Relaxed surfaces of Sc7Zr2N6 (P-31m)

Miller indices refer to the conventional cell with roughly a = 5.6 Å, c = 7.9 Å. A slab's termination, or an adsorbate's site, needn't be the most stable one. Unless it was free, the lattice is the bulk crystal's, which may come from another functional.

A (0001) slab (12 N, 14 Sc and 4 Zr atoms), relaxed in r2SCAN+rVV10:
30
Lattice="5.5793 0 0 -2.7896 4.8318 0 0 0 27.8882" pbc="T T F"
Sc 1.855 0 7.497
Sc -0.928 1.607 7.497
Sc 1.862 3.225 7.497
N 3.733 0 8.647
N 0.923 1.599 8.647
N -1.867 3.233 8.647
Sc 0 0 9.986
Zr 2.79 1.611 9.983
Zr 0 3.221 9.983
N 1.85 0 11.348
N -0.925 1.603 11.348
N 1.864 3.229 11.348
Sc 3.729 0 12.486
Sc 0.925 1.602 12.486
Sc -1.865 3.229 12.486
Sc 1.85 0 15.402
Sc -0.925 1.602 15.402
Sc 1.865 3.229 15.402
N 3.729 0 16.54
N 0.925 1.603 16.54
N -1.864 3.229 16.54
Sc 0 0 17.902
Zr 2.79 1.611 17.905
Zr 0 3.221 17.905
N 1.846 0 19.242
N -0.923 1.599 19.242
N 1.867 3.233 19.242
Sc 3.724 0 20.391
Sc 0.928 1.607 20.391
Sc -1.862 3.225 20.391

A (2-1-12) slab (30 N, 35 Sc and 10 Zr atoms), relaxed in r2SCAN+rVV10:
75
Lattice="9.6715 0 0 0 9.6636 0 0 0 24.2826" pbc="T T F"
Sc 3.003 0 7.52
Sc 3.02 3.225 7.541
N 1.614 4.832 7.544
Sc 3.02 6.439 7.541
Sc 6.638 0 7.642
N 1.622 1.606 7.589
N 8.049 1.608 7.582
N 8.05 4.832 7.602
N 1.622 8.058 7.589
N 8.049 8.055 7.582
Sc 9.65 0 7.699
Sc 6.619 3.225 7.664
Zr 9.659 3.234 7.734
Sc 6.619 6.439 7.664
Zr 9.659 6.43 7.734
N 6.427 0 9.838
Sc 1.534 1.602 9.831
N 6.43 3.228 9.832
Sc 1.533 4.832 9.837
N 6.43 6.436 9.832
Sc 1.534 8.061 9.831
N 0.031 0 9.867
Sc 4.959 1.6 9.912
Zr 8.076 1.609 9.892
N 0.011 3.232 9.88
Sc 4.965 4.832 9.898
Sc 8.061 4.832 9.902
N 0.011 6.432 9.88
Sc 4.959 8.064 9.912
Zr 8.076 8.055 9.892
Sc 6.453 0 12.141
Sc 9.559 0 12.07
N 4.823 1.601 12.083
Zr 6.453 3.22 12.141
Sc 9.567 3.229 12.059
N 4.812 4.832 12.1
Zr 6.453 6.444 12.141
Sc 9.567 6.435 12.059
N 4.823 8.063 12.083
Sc 3.347 0 12.213
N 8.083 1.601 12.2
Sc 3.339 3.229 12.224
N 8.094 4.832 12.183
Sc 3.339 6.435 12.224
N 8.083 8.063 12.2
N 3.203 0 14.416
N 6.479 0 14.445
Zr 4.83 1.609 14.39
Sc 7.947 1.6 14.371
N 3.223 3.232 14.403
Sc 1.701 4.832 14.446
Sc 4.845 4.832 14.381
Sc 7.941 4.832 14.384
N 3.223 6.432 14.403
Zr 4.83 8.055 14.39
Sc 7.947 8.064 14.371
Sc 1.701 1.602 14.451
N 6.476 3.228 14.451
N 6.476 6.436 14.451
Sc 1.701 8.061 14.451
Zr 3.247 3.234 16.548
Zr 3.247 6.43 16.548
Sc 3.256 0 16.584
Sc 6.268 0 16.641
Sc 6.287 3.225 16.618
Sc 6.287 6.439 16.618
N 1.613 1.606 16.694
N 4.857 1.608 16.701
Sc 0.214 3.225 16.742
N 1.62 4.832 16.739
N 4.856 4.832 16.68
Sc 0.214 6.439 16.742
N 1.613 8.058 16.694
N 4.857 8.055 16.701
Sc 0.232 0 16.762

A (2-1-11) slab (24 N, 28 Sc and 8 Zr atoms), relaxed in r2SCAN+rVV10:
60
Lattice="9.6715 0 0 4.8437 8.3712 0 0 0 24.7462" pbc="T T F"
Sc 2.389 1.378 7.525
Sc 10.482 4.186 7.538
Sc 8.873 6.976 7.538
N 8.519 4.913 7.917
N 10.144 2.124 7.96
N 6.918 7.716 7.96
Sc 14.481 8.351 8.533
Zr 8.043 2.796 8.562
Zr 6.449 5.561 8.562
N 7.51 0.61 8.892
N 5.903 3.404 8.898
N 4.289 6.195 8.892
Sc 11.965 6.9 9.234
Sc 5.504 1.321 9.257
Sc 3.9 4.103 9.257
Sc 10.673 2.434 10.133
Sc 9.07 5.231 10.135
Sc 7.452 8.019 10.133
N 0.552 0.318 10.608
N 8.593 3.104 10.617
N 6.99 5.884 10.617
Zr 8.058 0.921 11.084
Sc 6.438 3.713 11.087
Zr 4.832 6.513 11.084
N 5.869 1.527 11.459
N 4.261 4.315 11.459
N 12.325 7.108 11.476
Sc 3.874 2.234 11.968
Sc 11.926 5.031 11.991
Sc 10.327 7.803 11.991
Sc 0.97 0.559 12.778
Sc 9.032 3.362 12.755
Sc 7.433 6.134 12.755
N 8.647 1.266 13.288
N 7.033 4.056 13.27
N 5.426 6.85 13.288
Zr 6.457 1.873 13.662
Zr 4.855 4.651 13.662
Sc 12.921 7.452 13.659
N 4.292 2.475 14.138
N 12.369 5.281 14.129
N 10.766 8.061 14.129
Sc 3.842 0.359 14.613
Sc 2.235 3.146 14.613
Sc 10.289 5.934 14.611
Sc 9.011 1.473 15.489
Sc 7.394 4.264 15.512
Sc 5.788 7.062 15.489
N 13.456 7.76 15.848
N 7.005 2.184 15.854
N 5.398 4.97 15.854
Sc 4.878 2.813 16.213
Zr 12.91 5.603 16.184
Zr 11.316 8.368 16.184
N 4.371 0.67 16.786
N 2.769 3.448 16.786
N 10.839 6.251 16.829
Sc 2.454 1.415 17.221
Sc 10.486 4.189 17.208
Sc 8.877 6.978 17.208

A (10-13) slab (30 N, 35 Sc and 10 Zr atoms), relaxed in r2SCAN+rVV10:
75
Lattice="5.5793 0 0 2.7896 16.5083 0 0 0 30.1629" pbc="T T F"
Sc 4.972 16.382 7.63
Sc 7.477 14.839 8.289
N 3.88 0.216 8.612
Sc 4.681 13.491 9.014
N 3.796 15.485 9.268
Zr 5.667 0.875 9.714
Sc 7.49 12.033 9.796
N 6.54 14.005 10.045
Sc 5.631 16.074 10.497
Sc 4.662 10.614 10.562
N 3.753 12.57 10.811
N 1.795 1.479 10.944
Zr 2.827 14.664 11.218
Sc 1.868 9.196 11.323
N 4.655 0.291 11.595
N 6.539 11.178 11.573
Sc 3.445 2.283 11.783
Zr 5.609 13.229 11.982
Sc 4.659 7.772 12.105
N 3.719 9.753 12.339
N 4.679 15.303 12.429
Sc 0.892 0.797 12.665
Sc 2.808 11.809 12.744
Sc 1.875 6.329 12.882
N 6.51 8.302 13.116
N 7.46 13.873 13.192
Sc 6.532 15.875 13.4
Zr 5.589 10.379 13.507
Sc 4.641 4.925 13.689
N 3.731 6.902 13.89
N 4.659 12.459 13.927
Sc 3.739 14.419 14.179
Zr 2.792 8.965 14.287
Sc 1.858 3.529 14.47
N 6.506 5.503 14.654
N 1.872 11.037 14.687
Sc 6.539 12.993 14.95
Sc 5.579 7.561 15.081
Sc 4.619 2.129 15.213
N 3.707 4.084 15.476
N 4.652 9.619 15.509
Sc 3.721 11.593 15.693
Zr 2.787 6.157 15.875
Sc 1.84 0.703 15.984
N 0.921 2.663 16.236
N 1.848 8.22 16.273
Sc 6.518 10.197 16.474
Zr 5.57 4.743 16.656
Sc 7.416 15.755 16.763
N 3.699 1.249 16.97
N 4.648 6.82 17.047
Sc 3.704 8.793 17.281
Sc 2.771 3.313 17.419
Sc 4.687 14.325 17.497
N 3.69 16.328 17.734
N 1.861 5.369 17.824
Sc 6.499 7.35 18.058
Zr 5.55 1.893 18.181
Sc 7.714 12.839 18.38
N 4.619 3.944 18.59
N 6.504 14.831 18.568
Sc 3.711 5.926 18.84
Zr 2.753 0.457 18.945
N 3.784 13.643 19.218
N 1.827 2.552 19.352
Sc 0.917 4.508 19.601
Sc 2.738 15.556 19.666
N 4.618 1.117 20.118
Sc 3.669 3.089 20.367
Zr 5.491 14.247 20.449
N 4.573 16.146 20.895
Sc 0.899 1.631 21.149
N 7.279 14.906 21.551
Sc 3.681 0.283 21.874
Sc 3.397 15.249 22.533
